Relaxed structures from a DFT study of cleavage through a sheet of Cu on Ag sites in the (111) plane of Ag (Fm-3m); 3.42 Cu per nm² or 1 per 4 primitive cells of the plane, neutral cell, cut between atomic planes 2.37 Å apart

They can include metastable forms, forms that only their symmetry keeps from distorting, and reference structures, such as a clean host or a free molecule. Many lattices were held, and may come from another functional. Learned potentials proposed many of the starting structures, and made any amorphous part.

A slab (28 Ag atoms), relaxed in r2SCAN with the first 4 atoms held:
28
Lattice="5.8068 0 0 2.9034 5.0289 0 0 0 26.7" pbc="T T F"
Ag 1.45 0.837 13.362
Ag 4.354 0.837 13.362
Ag 2.902 3.351 13.362
Ag 5.805 3.351 13.362
Ag 1.445 0.851 6.29
Ag 4.348 0.851 6.29
Ag 2.897 3.366 6.29
Ag 5.8 3.366 6.29
Ag 2.897 1.687 8.643
Ag 5.8 1.687 8.643
Ag 4.348 4.201 8.643
Ag 7.252 4.201 8.643
Ag 2.898 0.006 10.994
Ag 5.802 0.006 10.994
Ag 4.35 2.521 10.994
Ag 7.253 2.521 10.994
Ag 2.906 1.667 15.73
Ag 5.809 1.667 15.73
Ag 4.357 4.182 15.73
Ag 7.261 4.182 15.73
Ag 1.455 2.501 18.081
Ag 4.359 2.501 18.081
Ag 2.907 5.015 18.081
Ag 5.81 5.015 18.081
Ag 1.455 0.822 20.434
Ag 4.359 0.822 20.434
Ag 2.907 3.337 20.434
Ag 5.81 3.337 20.434

A slab (27 Ag and 1 Cu atoms), relaxed in r2SCAN with the first 4 atoms held:
28
Lattice="5.8068 0 0 2.9034 5.0289 0 0 0 26.7" pbc="T T F"
Ag 1.45 0.838 13.362
Ag 4.353 0.838 13.362
Ag 2.902 3.353 13.362
Ag 5.805 3.353 13.362
Ag 1.45 0.838 6.282
Ag 4.353 0.838 6.282
Ag 2.901 3.353 6.282
Ag 5.805 3.353 6.282
Ag 2.902 1.676 8.636
Ag 5.805 1.676 8.636
Ag 4.353 4.19 8.636
Ag 7.257 4.191 8.636
Ag 2.901 0 10.991
Ag 5.805 0 10.991
Ag 4.353 2.514 10.991
Ag 7.257 2.514 10.991
Ag 2.9 1.676 15.732
Ag 5.806 1.676 15.732
Ag 4.353 4.192 15.732
Ag 7.257 4.191 15.743
Ag 0.004 0.003 18.097
Ag 2.896 0.003 18.097
Ag 1.45 2.508 18.097
Ag 4.353 2.514 18.074
Cu 1.45 0.838 20.202
Ag 4.353 0.84 20.417
Ag 2.903 3.352 20.417
Ag 5.803 3.352 20.417

A periodic cell of the crystal with a sheet of the guest (Ag27Cu), relaxed in r2SCAN with its height free:
{"group": "R-3m", "cell": {"a": 5.807, "c": 49.43}, "sites": [["Ag", "6c", 0, 0, 0.1428], ["Ag", "6c", 0, 0, 0.2859], ["Ag", "6c", 0, 0, 0.4277], ["Ag", "9e", 0, 0.5, 0], ["Ag", "18h", 0.0003, 0.5002, 0.1426], ["Ag", "18h", 0.0007, 0.5003, 0.5719], ["Ag", "18h", 0.0042, 0.5021, 0.7131], ["Cu", "3a", 0, 0, 0]]}
